Relaxed structures from a DFT study of SiCl adsorbed on Si/Ti-terminated C54-TiSi2(131) (axes a < b < c)

They can include metastable forms and reference structures, such as a clean host or a free molecule. Learned potentials proposed many of the starting structures, and made any amorphous part.

A slab (ClSi49Ti24), relaxed in rev-vdW-DF2 with the first 36 atoms held:
74
Lattice="11.2998 0 0 -0.3276 9.7828 0 0 0 25" pbc="T T F"
Ti 2.534 0.134 6.02
Si -0.004 1.211 6
Si 8.731 2.317 6.04
Ti 6.192 3.394 6.02
Si 3.653 4.472 6
Si 1.088 5.578 6.04
Ti 9.849 6.655 6.02
Si 7.311 7.733 6
Si 4.746 8.839 6.04
Si 6.667 0.95 6.575
Si 4.103 2.057 6.615
Ti 1.564 3.134 6.596
Si 10.325 4.211 6.575
Si 7.76 5.317 6.615
Ti 5.221 6.395 6.596
Si 2.682 7.472 6.575
Si 0.117 8.578 6.615
Ti 8.879 9.656 6.596
Si 4.083 0.167 8.302
Si 1.518 1.274 8.342
Ti 10.279 2.351 8.322
Si 7.74 3.428 8.302
Si 5.175 4.535 8.342
Ti 2.636 5.612 8.322
Si 0.098 6.689 8.302
Si 8.832 7.796 8.342
Ti 6.294 8.873 8.322
Si 8.189 1.013 8.918
Ti 5.651 2.09 8.898
Si 3.112 3.168 8.878
Si 0.547 4.274 8.918
Ti 9.308 5.351 8.898
Si 6.769 6.428 8.878
Si 4.204 7.535 8.918
Ti 1.666 8.612 8.898
Si 10.427 9.69 8.878
Si 0.532 2.366 10.599
Si 9.304 3.483 10.606
Si 4.149 5.656 10.591
Si 7.827 8.918 10.618
Si 5.598 0.27 10.694
Ti 3.049 1.327 10.672
Ti 6.7 4.607 10.748
Si 1.602 6.791 10.69
Ti 10.362 7.856 10.677
Ti 9.73 1.037 11.228
Si 7.232 2.155 11.191
Ti 2.076 4.305 11.218
Si 10.885 5.408 11.168
Ti 5.742 7.566 11.225
Si 3.237 8.676 11.178
Si 4.591 3.263 11.293
Si 8.274 6.536 11.304
Si 0.629 9.774 11.285
Ti 10.84 3.505 12.846
Ti 7.126 0.318 12.906
Si 4.677 1.304 12.949
Si 1.995 2.438 12.945
Si 8.48 4.398 12.877
Ti 3.124 6.812 12.874
Si 5.458 5.713 12.951
Si 0.679 7.798 12.956
Si 9.332 8.986 12.998
Ti 6.221 3.326 13.426
Ti 9.832 6.489 13.424
Si 11.264 1.043 13.513
Si 3.53 4.329 13.538
Si 1.056 5.4 13.515
Si 7.273 7.704 13.485
Si 4.711 8.664 13.496
Ti 2.222 9.775 13.466
Si 8.803 2.073 13.611
Si 7.333 5.59 14.558
Cl 7.517 5.529 16.644

A slab (ClSi49Ti24), relaxed in rev-vdW-DF2 with the first 36 atoms held:
74
Lattice="11.2998 0 0 -0.3276 9.7828 0 0 0 25" pbc="T T F"
Ti 2.534 0.134 6.02
Si -0.004 1.211 6
Si 8.731 2.317 6.04
Ti 6.192 3.394 6.02
Si 3.653 4.472 6
Si 1.088 5.578 6.04
Ti 9.849 6.655 6.02
Si 7.311 7.733 6
Si 4.746 8.839 6.04
Si 6.667 0.95 6.575
Si 4.103 2.057 6.615
Ti 1.564 3.134 6.596
Si 10.325 4.211 6.575
Si 7.76 5.317 6.615
Ti 5.221 6.395 6.596
Si 2.682 7.472 6.575
Si 0.117 8.578 6.615
Ti 8.879 9.656 6.596
Si 4.083 0.167 8.302
Si 1.518 1.274 8.342
Ti 10.279 2.351 8.322
Si 7.74 3.428 8.302
Si 5.175 4.535 8.342
Ti 2.636 5.612 8.322
Si 0.098 6.689 8.302
Si 8.832 7.796 8.342
Ti 6.294 8.873 8.322
Si 8.189 1.013 8.918
Ti 5.651 2.09 8.898
Si 3.112 3.168 8.878
Si 0.547 4.274 8.918
Ti 9.308 5.351 8.898
Si 6.769 6.428 8.878
Si 4.204 7.535 8.918
Ti 1.666 8.612 8.898
Si 10.427 9.69 8.878
Si 0.514 2.382 10.627
Si 4.188 5.633 10.613
Si 1.638 6.748 10.627
Si 7.815 8.915 10.617
Si 5.587 0.267 10.694
Ti 3.048 1.331 10.671
Si 9.266 3.52 10.68
Ti 6.705 4.589 10.664
Ti 10.358 7.847 10.682
Ti 9.723 1.037 11.226
Si 7.229 2.153 11.186
Ti 2.098 4.289 11.191
Si 10.888 5.415 11.231
Ti 5.732 7.564 11.201
Si 3.237 8.665 11.178
Si 4.615 3.251 11.279
Si 8.255 6.526 11.297
Si 0.632 9.76 11.293
Si 8.304 4.553 12.838
Ti 7.122 0.291 12.89
Si 4.659 1.281 12.928
Ti 10.782 3.564 12.936
Ti 3.177 6.777 12.852
Si 0.739 7.724 12.89
Si 1.999 2.484 13.011
Si 5.677 5.721 12.984
Si 9.267 8.996 13.034
Si -0.023 1.111 13.466
Si 8.711 2.127 13.526
Ti 6.204 3.256 13.467
Si 3.631 4.303 13.481
Si 1.201 5.314 13.546
Si 7.188 7.61 13.483
Si 4.729 8.645 13.52
Ti 2.169 9.737 13.482
Ti 9.861 6.547 13.64
Si -0.144 8.907 14.822
Cl 9.582 5.755 15.751
